Relaxed structures from a DFT study of these cases:
- the reaction La(CH3)* + Cl* + CH4(g) → La(CH3)2* + HCl(g) at a top La atom (originally bonded to 8 Cl) on LaCl3(10-10)
- the reaction La(CH3)2* + Cl* → La vacancy + LaCl(CH3)2(g) at a top La atom (originally bonded to 8 Cl) on LaCl3(10-10)
- the reaction La* + 3 Cl* → La vacancy + LaCl3(g) at a top La atom (originally bonded to 8 Cl) on LaCl3(10-10)
- the reaction La* + 3 Cl* + 2 CH4(g) → La vacancy + LaCl(CH3)2(g) + 2 HCl(g) at a top La atom (originally bonded to 8 Cl) on LaCl3(10-10)
- the etch reaction LaCl3(s) + 2 CH4(g) → LaCl(CH3)2(g) + 2 HCl(g) of bulk LaCl3 (P63/m)
- a top La atom (originally bonded to 8 Cl) carrying 1 CH3 (the surface has 1 Cl fewer) on LaCl3(10-10)
- a top La atom (originally bonded to 8 Cl) carrying 2 CH3 (the surface has 2 Cl fewer) on LaCl3(10-10)

They can include metastable forms and reference structures, such as a clean host or a free molecule. Learned potentials proposed many of the starting structures, and made any amorphous part.

A slab (2 C, 70 Cl, 6 H and 24 La atoms), relaxed in r2SCAN+rVV10 with the first 24 atoms held:
102
Lattice="14.9225 0 0 7.4612 13.1115 0 0 0 32.5" pbc="T T F"
Cl 4.605 1.092 6.001
Cl 12.065 1.092 6
Cl 4.604 5.463 6
Cl 12.065 5.463 6
Cl 12.065 9.834 6
Cl 19.526 9.833 6.001
Cl 1.692 1.092 7.381
Cl 9.152 1.092 7.381
Cl 9.153 5.463 7.381
Cl 16.614 5.463 7.381
Cl 9.153 9.833 7.381
Cl 16.614 9.833 7.381
La 3.735 3.277 7.649
La 11.196 3.277 7.649
La 11.196 7.648 7.649
La 18.657 7.647 7.649
La 11.196 12.018 7.649
La 18.657 12.018 7.649
Cl 6.613 3.278 7.957
Cl 14.074 3.277 7.956
Cl 6.613 7.648 7.957
Cl 14.074 7.648 7.956
Cl 14.074 12.018 7.957
Cl 21.535 12.018 7.956
Cl 4.494 1.092 9.483
Cl 11.961 1.093 9.487
Cl 4.497 5.467 9.484
Cl 11.961 5.46 9.485
Cl 11.958 9.828 9.483
Cl 19.422 9.836 9.486
La 7.421 1.094 9.761
La 14.895 1.091 9.77
La 7.425 5.468 9.773
La 14.893 5.462 9.77
La 7.43 9.832 9.776
La 14.887 9.83 9.766
Cl 1.941 3.279 9.967
Cl 9.39 3.279 9.971
Cl 9.396 7.646 9.972
Cl 16.859 7.65 9.967
Cl 9.401 12.014 9.97
Cl 16.852 12.02 9.968
Cl 6.271 3.284 11.382
Cl 13.77 3.274 11.385
Cl 13.752 7.639 11.387
Cl 6.288 7.657 11.399
Cl 13.729 12.013 11.373
Cl 21.226 12.021 11.39
Cl 1.208 1.091 12.47
Cl 8.602 1.091 12.455
Cl 8.617 5.462 12.479
Cl 16.12 5.47 12.471
Cl 8.642 9.826 12.482
Cl 16.086 9.834 12.461
Cl 5.511 1.091 13.883
Cl 13.029 1.096 13.875
Cl 13.013 5.431 13.878
Cl 5.526 5.476 13.901
Cl 12.978 9.815 13.88
Cl 20.468 9.869 13.914
La 7.476 3.272 14.074
La 14.997 3.28 14.084
La 7.497 7.646 14.115
La 14.966 7.647 14.09
La 7.526 12.021 14.091
La 14.932 12.013 14.057
Cl 10.42 3.237 14.279
Cl 17.884 12.059 14.287
Cl 2.984 3.298 14.39
Cl 10.412 7.609 14.381
Cl 17.885 7.701 14.393
Cl 10.439 12.003 14.387
Cl 0.879 1.097 15.906
Cl 8.303 1.06 15.909
Cl 8.322 5.384 15.929
Cl 15.789 5.476 15.909
Cl 8.324 9.83 15.922
Cl 15.759 9.88 15.889
La 3.735 1.094 16.217
La 11.19 1.111 16.155
La 11.2 5.314 16.176
La 3.732 5.53 16.22
La 11.194 9.778 16.21
La 18.635 10.018 16.209
Cl 5.774 3.272 16.476
Cl 13.283 3.251 16.494
Cl 13.247 7.627 16.459
Cl 5.785 7.668 16.482
Cl 13.23 12.009 16.466
Cl 20.728 12.079 16.508
H 9.422 2.74 17.792
C 10.415 3.209 17.755
Cl 10.346 7.553 17.846
H 16.861 11.57 17.806
C 17.847 12.057 17.756
Cl 2.876 3.308 17.862
Cl 17.796 7.757 17.851
Cl 10.339 11.997 17.862
H 17.668 12.98 18.338
H 11.091 2.608 18.395
H 10.267 4.104 18.39
H 18.517 11.5 18.441

A slab (2 C, 70 Cl, 6 H and 24 La atoms), relaxed in r2SCAN+rVV10 with the first 24 atoms held:
102
Lattice="14.9225 0 0 7.4612 13.1115 0 0 0 32.5" pbc="T T F"
Cl 4.605 1.092 6.001
Cl 12.065 1.092 6
Cl 4.604 5.463 6
Cl 12.065 5.463 6
Cl 12.065 9.834 6
Cl 19.526 9.833 6.001
Cl 1.692 1.092 7.381
Cl 9.152 1.092 7.381
Cl 9.153 5.463 7.381
Cl 16.614 5.463 7.381
Cl 9.153 9.833 7.381
Cl 16.614 9.833 7.381
La 3.735 3.277 7.649
La 11.196 3.277 7.649
La 11.196 7.648 7.649
La 18.657 7.647 7.649
La 11.196 12.018 7.649
La 18.657 12.018 7.649
Cl 6.613 3.278 7.957
Cl 14.074 3.277 7.956
Cl 6.613 7.648 7.957
Cl 14.074 7.648 7.956
Cl 14.074 12.018 7.957
Cl 21.535 12.018 7.956
Cl 4.495 1.092 9.483
Cl 11.961 1.092 9.487
Cl 4.497 5.467 9.484
Cl 11.96 5.459 9.485
Cl 11.958 9.829 9.484
Cl 19.421 9.836 9.484
La 7.423 1.092 9.764
La 14.896 1.092 9.769
La 7.424 5.466 9.77
La 14.892 5.463 9.772
La 7.431 9.833 9.77
La 14.885 9.83 9.77
Cl 1.94 3.28 9.967
Cl 9.39 3.276 9.971
Cl 9.396 7.646 9.969
Cl 16.857 7.65 9.969
Cl 9.402 12.016 9.967
Cl 16.852 12.02 9.971
Cl 6.271 3.279 11.381
Cl 13.767 3.276 11.386
Cl 13.746 7.638 11.391
Cl 6.285 7.66 11.391
Cl 13.732 12.017 11.381
Cl 21.228 12.019 11.386
Cl 1.209 1.093 12.466
Cl 8.604 1.093 12.465
Cl 8.615 5.463 12.466
Cl 16.111 5.468 12.473
Cl 8.65 9.827 12.474
Cl 16.076 9.833 12.468
Cl 5.517 1.094 13.894
Cl 13.031 1.092 13.856
Cl 13.005 5.426 13.901
Cl 5.515 5.477 13.887
Cl 12.979 9.821 13.89
Cl 20.464 9.871 13.902
La 7.474 3.277 14.072
La 14.992 3.278 14.085
La 14.955 7.644 14.096
La 7.494 7.653 14.097
La 7.533 12.019 14.083
La 14.935 12.021 14.073
Cl 10.415 3.247 14.283
Cl 17.879 12.048 14.281
Cl 2.982 3.293 14.388
Cl 10.414 7.601 14.388
Cl 17.875 7.697 14.387
Cl 10.443 12.003 14.389
Cl 0.877 1.092 15.902
Cl 8.325 1.092 15.942
Cl 8.295 5.422 15.893
Cl 15.784 5.471 15.913
Cl 8.323 9.827 15.912
Cl 15.758 9.878 15.896
La 11.206 1.089 16.135
La 3.732 1.092 16.221
La 11.176 5.292 16.204
La 3.729 5.527 16.211
La 11.191 9.769 16.214
La 18.637 10.004 16.2
Cl 13.276 3.228 16.496
Cl 5.772 3.282 16.474
Cl 13.239 7.623 16.469
Cl 5.776 7.675 16.467
Cl 13.234 12.017 16.475
Cl 20.74 12.065 16.498
C 10.405 3.274 17.758
H 9.414 3.748 17.824
Cl 10.331 7.549 17.849
Cl 17.794 7.753 17.847
H 16.897 11.526 17.815
C 17.864 12.047 17.753
Cl 2.876 3.305 17.862
Cl 10.335 11.993 17.861
H 10.248 2.345 18.336
H 17.648 12.971 18.32
H 11.076 3.837 18.439
H 18.556 11.522 18.442

A slab (2 C, 70 Cl, 6 H and 24 La atoms), relaxed in r2SCAN+rVV10 with the first 24 atoms held:
102
Lattice="14.9225 0 0 7.4612 13.1115 0 0 0 32.5" pbc="T T F"
Cl 4.605 1.092 6.001
Cl 12.065 1.092 6
Cl 4.604 5.463 6
Cl 12.065 5.463 6
Cl 12.065 9.834 6
Cl 19.526 9.833 6.001
Cl 1.692 1.092 7.381
Cl 9.152 1.092 7.381
Cl 9.153 5.463 7.381
Cl 16.614 5.463 7.381
Cl 9.153 9.833 7.381
Cl 16.614 9.833 7.381
La 3.735 3.277 7.649
La 11.196 3.277 7.649
La 11.196 7.648 7.649
La 18.657 7.647 7.649
La 11.196 12.018 7.649
La 18.657 12.018 7.649
Cl 6.613 3.278 7.957
Cl 14.074 3.277 7.956
Cl 6.613 7.648 7.957
Cl 14.074 7.648 7.956
Cl 14.074 12.018 7.957
Cl 21.535 12.018 7.956
Cl 4.494 1.093 9.483
Cl 11.961 1.093 9.486
Cl 4.498 5.467 9.484
Cl 11.961 5.46 9.485
Cl 11.958 9.828 9.483
Cl 19.421 9.836 9.486
La 7.421 1.094 9.761
La 14.895 1.091 9.77
La 7.425 5.468 9.773
La 14.893 5.462 9.771
La 7.429 9.833 9.776
La 14.887 9.83 9.766
Cl 1.941 3.278 9.967
Cl 9.39 3.279 9.971
Cl 9.396 7.646 9.972
Cl 16.859 7.65 9.967
Cl 9.401 12.014 9.97
Cl 16.852 12.02 9.969
Cl 6.271 3.283 11.382
Cl 13.768 3.273 11.385
Cl 13.752 7.639 11.387
Cl 6.288 7.657 11.399
Cl 13.729 12.014 11.373
Cl 21.225 12.021 11.39
Cl 1.206 1.091 12.47
Cl 8.602 1.091 12.457
Cl 8.616 5.462 12.478
Cl 16.118 5.47 12.471
Cl 8.639 9.827 12.482
Cl 16.085 9.834 12.462
Cl 5.509 1.091 13.882
Cl 13.028 1.096 13.876
Cl 13.011 5.431 13.877
Cl 5.523 5.475 13.9
Cl 12.976 9.816 13.879
Cl 20.465 9.868 13.914
La 7.475 3.271 14.073
La 14.995 3.279 14.083
La 7.496 7.645 14.114
La 14.963 7.647 14.089
La 7.524 12.021 14.092
La 14.931 12.014 14.057
Cl 10.419 3.238 14.281
Cl 17.883 12.059 14.289
Cl 2.982 3.298 14.39
Cl 10.41 7.609 14.381
Cl 17.883 7.7 14.391
Cl 10.437 12.003 14.387
Cl 0.876 1.096 15.907
Cl 8.301 1.06 15.909
Cl 8.319 5.385 15.926
Cl 15.787 5.478 15.909
Cl 8.32 9.829 15.922
Cl 15.759 9.881 15.889
La 3.732 1.093 16.217
La 11.187 1.11 16.158
La 11.197 5.313 16.177
La 3.73 5.529 16.219
La 11.191 9.777 16.211
La 18.633 10.015 16.205
Cl 5.771 3.272 16.476
Cl 13.281 3.253 16.494
Cl 13.245 7.629 16.459
Cl 5.782 7.669 16.48
Cl 13.227 12.009 16.466
Cl 20.724 12.078 16.51
H 9.427 2.727 17.788
C 10.412 3.213 17.755
Cl 10.344 7.554 17.846
Cl 17.794 7.761 17.849
H 16.844 11.603 17.805
C 17.843 12.059 17.76
Cl 2.874 3.31 17.862
Cl 10.337 11.997 17.863
H 11.095 2.623 18.398
H 10.243 4.105 18.389
H 18.495 11.476 18.441
H 17.697 12.982 18.352

A slab (2 C, 70 Cl, 6 H and 24 La atoms), relaxed in r2SCAN+rVV10 with the first 24 atoms held:
102
Lattice="14.9225 0 0 7.4612 13.1115 0 0 0 32.5" pbc="T T F"
Cl 4.605 1.092 6.001
Cl 12.065 1.092 6
Cl 4.604 5.463 6
Cl 12.065 5.463 6
Cl 12.065 9.834 6
Cl 19.526 9.833 6.001
Cl 1.692 1.092 7.381
Cl 9.152 1.092 7.381
Cl 9.153 5.463 7.381
Cl 16.614 5.463 7.381
Cl 9.153 9.833 7.381
Cl 16.614 9.833 7.381
La 3.735 3.277 7.649
La 11.196 3.277 7.649
La 11.196 7.648 7.649
La 18.657 7.647 7.649
La 11.196 12.018 7.649
La 18.657 12.018 7.649
Cl 6.613 3.278 7.957
Cl 14.074 3.277 7.956
Cl 6.613 7.648 7.957
Cl 14.074 7.648 7.956
Cl 14.074 12.018 7.957
Cl 21.535 12.018 7.956
Cl 4.494 1.092 9.483
Cl 11.96 1.092 9.486
Cl 4.498 5.467 9.484
Cl 11.961 5.46 9.486
Cl 11.958 9.828 9.483
Cl 19.422 9.836 9.486
La 7.419 1.093 9.759
La 14.894 1.091 9.77
La 7.425 5.468 9.771
La 14.892 5.463 9.772
La 7.43 9.833 9.775
La 14.887 9.829 9.767
Cl 1.94 3.278 9.968
Cl 9.39 3.278 9.97
Cl 9.396 7.646 9.972
Cl 16.859 7.65 9.968
Cl 9.401 12.015 9.969
Cl 16.851 12.019 9.969
Cl 6.269 3.283 11.379
Cl 13.766 3.272 11.386
Cl 13.752 7.64 11.39
Cl 6.289 7.656 11.397
Cl 13.728 12.012 11.373
Cl 21.226 12.023 11.389
Cl 1.204 1.09 12.472
Cl 8.601 1.091 12.455
Cl 8.619 5.461 12.475
Cl 16.113 5.469 12.473
Cl 8.641 9.828 12.482
Cl 16.085 9.834 12.466
Cl 5.507 1.09 13.879
Cl 13.027 1.093 13.88
Cl 13.011 5.433 13.88
Cl 5.523 5.474 13.895
Cl 12.979 9.817 13.884
Cl 20.468 9.868 13.899
La 7.474 3.273 14.068
La 14.992 3.277 14.083
La 7.499 7.644 14.109
La 14.964 7.649 14.096
La 7.523 12.02 14.095
La 14.932 12.015 14.058
Cl 10.42 3.237 14.278
Cl 17.884 12.063 14.282
Cl 2.979 3.295 14.388
Cl 10.412 7.61 14.381
Cl 17.881 7.692 14.382
Cl 10.436 12.001 14.388
Cl 0.874 1.092 15.909
Cl 8.295 1.071 15.901
Cl 8.319 5.383 15.923
Cl 15.786 5.476 15.911
Cl 8.319 9.828 15.921
Cl 15.769 9.894 15.904
La 3.732 1.091 16.215
La 11.18 1.105 16.157
La 11.196 5.309 16.177
La 3.73 5.524 16.216
La 11.191 9.777 16.213
La 18.641 10.002 16.183
Cl 13.277 3.248 16.493
Cl 5.769 3.272 16.473
Cl 13.247 7.632 16.463
Cl 5.784 7.666 16.47
Cl 13.228 12.013 16.467
Cl 20.711 12.07 16.52
H 9.427 2.72 17.792
C 10.411 3.209 17.754
Cl 10.343 7.551 17.844
Cl 17.801 7.752 17.843
H 16.733 11.99 17.822
C 17.826 12.07 17.766
Cl 2.873 3.307 17.862
Cl 10.337 11.995 17.863
H 11.097 2.622 18.395
H 10.243 4.102 18.386
H 18.213 11.273 18.434
H 18.071 12.949 18.398

A molecule (2 C, 1 Cl, 6 H and 1 La atoms), relaxed in r2SCAN+rVV10:
10
pbc="F F F"
La 0.851 -0.244 0.878
Cl 0.498 1.29 2.954
C 1.137 1.159 -1.098
H 1.807 0.689 -1.832
H 0.172 1.298 -1.603
H 1.538 2.157 -0.888
C -1.232 -1.448 0.457
H -2.089 -0.769 0.56
H -1.267 -1.845 -0.567
H -1.415 -2.287 1.139
